Relaxed point defects in Fe3Co2B2 (Cmmm)

Each is one defect in a periodic cell, named by the atoms that it adds and removes. Nearby atoms may have rearranged, and its site needn't be the most stable one. Unless it was free, the lattice is the bulk crystal's, which may come from another functional.

Cu in place of one Fe atom (B24Co24CuFe35, net moment 129.1 μB), relaxed in r2SCAN:
84
Lattice="1.4449 -8.0858 -5.7392 -2.8898 16.1716 0 10.1141 -8.0858 0" pbc="T T T"
B 8.673 -12.625 -5.733
B 7.226 -11.629 -5.733
B 10.117 -11.628 -5.736
Co 7.225 -9.455 -5.737
Co 10.117 -9.454 -5.737
Co 7.228 -6.713 -5.737
B 1.447 -4.545 -5.738
B 4.339 -4.545 -5.737
B 7.228 -4.538 -5.733
B 2.893 -3.551 -5.735
B 5.782 -3.544 -5.733
B 8.671 -3.537 -5.737
Co 2.893 -1.372 -5.738
Co 5.782 -1.369 -5.737
Co 0.003 1.375 -5.738
Co 2.892 1.372 -5.737
Co 5.785 1.372 -5.737
B 2.892 3.546 -5.736
B 0.003 3.554 -5.735
B 1.448 4.549 -5.738
Fe 10.115 -13.274 -4.303
Fe 8.674 -10.982 -4.303
Fe 5.759 -8.083 -4.303
Fe 8.67 -8.083 -4.303
Fe 2.893 -5.219 -4.303
Fe 5.786 -5.189 -4.303
Fe 8.676 -5.179 -4.303
Fe 1.45 -2.904 -4.303
Fe 4.334 -2.904 -4.303
Fe 7.224 -2.894 -4.303
Fe 1.448 0.002 -4.303
Fe 4.34 0.001 -4.303
Fe 7.251 0 -4.303
Fe 1.446 2.907 -4.303
Fe 4.336 2.899 -4.303
Fe 0.002 5.223 -4.303
Fe 2.895 5.192 -4.303
Cu 0.003 8.088 -4.303
Co 10.117 -9.454 -2.87
Co 7.228 -6.713 -2.87
B 1.447 -4.545 -2.869
B 4.339 -4.545 -2.869
B 7.227 -4.538 -2.874
B 2.893 -3.551 -2.872
B 5.783 -3.544 -2.874
B 8.671 -3.537 -2.869
Co 2.893 -1.372 -2.869
Co 5.782 -1.369 -2.87
Co 0.003 1.375 -2.869
Co 2.892 1.372 -2.87
Co 5.785 1.372 -2.869
B 2.892 3.546 -2.871
B 5.784 3.547 -2.873
B 0.003 3.554 -2.872
B 1.448 4.549 -2.869
B 4.337 4.542 -2.873
B 7.228 4.543 -2.871
Co 4.335 6.717 -2.869
Co 4.358 -6.703 -2.844
Co 8.652 -1.379 -2.844
Co 1.47 6.707 -2.844
Co -1.464 9.468 -2.845
Fe 0.003 8.087 -1.457
Fe 8.667 -8.085 -1.439
Fe 5.784 -5.184 -1.433
Fe 8.673 -5.186 -1.435
Fe 4.337 -2.896 -1.435
Fe 7.226 -2.898 -1.433
Fe 1.448 0.002 -1.41
Fe 4.342 0.003 -1.44
Fe 7.222 0 -1.428
Fe 1.447 2.9 -1.438
Fe 4.339 2.902 -1.434
Fe 7.228 2.899 -1.432
Fe 0.004 5.189 -1.43
Fe 2.892 5.19 -1.432
Fe 5.781 5.187 -1.434
Fe 2.898 8.089 -1.428
Fe 0.002 10.986 -1.43
Fe -1.441 13.274 -1.438
Co 2.914 -1.379 -0.023
Co -0.019 1.382 -0.023
Co 2.913 1.383 -0.023
Co 7.207 6.706 -0.023

Cu in place of one Co atom (B24Co23CuFe36, net moment 129.8 μB), relaxed in r2SCAN:
84
Lattice="1.4449 -8.0858 -5.7392 -2.8898 16.1716 0 10.1141 -8.0858 0" pbc="T T T"
Fe 10.102 -13.255 -4.293
Fe 8.667 -10.983 -4.305
Fe 5.779 -8.088 -4.306
Fe 8.67 -8.084 -4.306
Fe 2.903 -5.169 -4.293
Fe 5.782 -5.185 -4.304
Fe 8.669 -5.183 -4.307
Fe 1.445 -2.899 -4.306
Fe 4.337 -2.899 -4.306
Fe 7.225 -2.901 -4.304
Fe 1.445 0 -4.306
Fe 4.335 0 -4.306
Fe 7.207 -0.012 -4.287
Fe 1.445 2.9 -4.306
Fe 4.334 2.902 -4.303
Fe -0.001 5.184 -4.304
Fe 2.888 5.182 -4.305
Fe 0.018 8.074 -4.287
Co 10.114 -9.457 -2.874
Co 4.34 -6.716 -2.863
Co 7.22 -6.716 -2.876
B 1.445 -4.545 -2.872
B 4.334 -4.544 -2.872
B 7.226 -4.543 -2.868
B 2.889 -3.543 -2.868
B 5.78 -3.543 -2.871
B 8.669 -3.542 -2.871
Co 2.893 -1.373 -2.876
Co 5.775 -1.373 -2.864
Co 8.669 -1.371 -2.865
Co 0 1.371 -2.869
Co 2.895 1.369 -2.876
Co 5.775 1.369 -2.863
B 0 3.541 -2.867
B 2.889 3.542 -2.868
B 5.781 3.542 -2.871
B 1.444 4.543 -2.871
B 4.335 4.543 -2.869
B 7.224 4.544 -2.868
Co 1.448 6.713 -2.863
Co 4.33 6.712 -2.875
Co -1.445 9.457 -2.87
Fe 8.652 -8.098 -1.453
Fe 1.463 -0.012 -1.453
Fe 5.779 -5.184 -1.436
Fe 8.657 -5.169 -1.446
Fe 4.332 -2.904 -1.434
Fe 7.222 -2.897 -1.434
Fe 4.334 -0.002 -1.434
Fe 7.225 0.002 -1.433
Fe 1.458 2.917 -1.446
Fe 4.337 2.901 -1.435
Fe 7.224 2.903 -1.432
Fe 0 5.187 -1.433
Fe 2.893 5.187 -1.434
Fe 5.781 5.185 -1.435
Fe 0 8.086 -1.433
Fe 2.89 8.086 -1.434
Fe 0 10.986 -1.433
Fe -1.446 13.269 -1.435
B 7.225 -4.543 0
B 8.672 -3.551 0
B 5.778 -3.544 0
Co 2.891 -1.373 0
Co 5.78 -1.371 0
Co 8.669 -1.373 0
Cu 0 1.382 0
Co 2.886 1.373 0
Co 5.779 1.37 0
B 0 3.529 0
B 2.89 3.542 0
B 5.781 3.543 0
B 1.442 4.535 0
B 4.337 4.542 0
B 7.224 4.55 0
Co 1.445 6.713 0
Co 4.33 6.714 0
Co 7.226 6.737 0
Co -1.444 9.455 0
Co 1.446 9.454 0
Co 4.34 9.459 0
B -1.446 11.629 0
B 1.445 11.626 0
B -0.001 12.627 0

Cu in place of one B atom (B23Co24CuFe36, net moment 132.8 μB), relaxed in r2SCAN:
84
Lattice="1.4449 -8.0858 -5.7392 -2.8898 16.1716 0 10.1141 -8.0858 0" pbc="T T T"
B 8.691 -12.619 -5.738
B 7.227 -11.629 -5.738
B 10.041 -11.505 -5.738
Co 4.338 -9.464 -5.738
Co 7.231 -9.451 -5.738
Co 10.12 -9.418 -5.738
Co 1.448 -6.863 -5.738
Co 4.336 -6.723 -5.738
Co 7.223 -6.71 -5.738
Cu 1.448 -4.614 -5.738
B 4.318 -4.536 -5.738
B 7.226 -4.542 -5.738
B 8.671 -3.554 -5.738
B 5.782 -3.546 -5.738
B 2.97 -3.419 -5.738
Co 5.778 -1.373 -5.738
Co 8.673 -1.4 -5.738
Co 2.889 -1.335 -5.738
Co -0.001 1.379 -5.738
Co 2.903 1.378 -5.738
Co 5.783 1.367 -5.738
B 0.005 3.547 -5.738
B 2.893 3.544 -5.738
B 1.449 4.539 -5.738
Fe 8.655 -10.969 -4.289
Fe 5.78 -8.093 -4.314
Fe 8.665 -8.078 -4.305
Fe 5.781 -5.181 -4.307
Fe 8.674 -5.181 -4.305
Fe 4.355 -2.887 -4.288
Fe 7.225 -2.898 -4.308
Fe 1.447 -2.791 -4.259
Fe 1.451 0.028 -4.301
Fe 4.347 -0.004 -4.306
Fe 7.215 -0.019 -4.298
Fe 1.447 2.906 -4.305
Fe 4.34 2.907 -4.307
Fe 0.003 5.176 -4.302
Fe 2.894 5.188 -4.31
Fe 0.012 8.063 -4.297
Fe 3.007 -5.26 -4.216
Fe 7.113 2.827 -4.216
Co 10.111 -9.447 -2.868
Co 4.364 -6.727 -2.852
Co 7.205 -6.725 -2.89
B 1.448 -4.54 -2.907
B 7.207 -4.531 -2.899
B 2.896 -3.545 -2.866
B 5.782 -3.53 -2.867
B 8.669 -3.543 -2.871
Co 2.903 -1.366 -2.867
Co 5.778 -1.364 -2.862
Co 8.666 -1.362 -2.869
Co 0 1.371 -2.863
Co 2.919 1.359 -2.885
B 2.913 3.553 -2.9
B 1.451 4.541 -2.872
B 7.224 4.543 -2.866
B 4.337 4.556 -2.869
Co 1.458 6.72 -2.87
Co 4.333 6.722 -2.875
Co -1.445 9.457 -2.874
B 4.357 -4.532 -2.837
Co 5.76 1.36 -2.847
B 0.003 3.546 -2.831
B 5.762 3.555 -2.838
Fe 8.559 -5.258 -1.521
Fe 1.561 2.826 -1.521
Fe 0.002 5.294 -1.478
Fe 8.66 -8.105 -1.439
Fe 5.785 -5.179 -1.43
Fe 4.339 -2.897 -1.427
Fe 7.211 -2.883 -1.448
Fe 1.456 -0.023 -1.441
Fe 4.336 -0.007 -1.423
Fe 7.22 0.008 -1.432
Fe 4.336 2.905 -1.43
Fe 7.229 2.905 -1.432
Fe 2.91 5.199 -1.449
Fe 5.78 5.188 -1.429
Fe 0.006 8.114 -1.436
Fe 2.902 8.082 -1.431
Fe 0.002 10.991 -1.432
Fe -1.442 13.262 -1.435
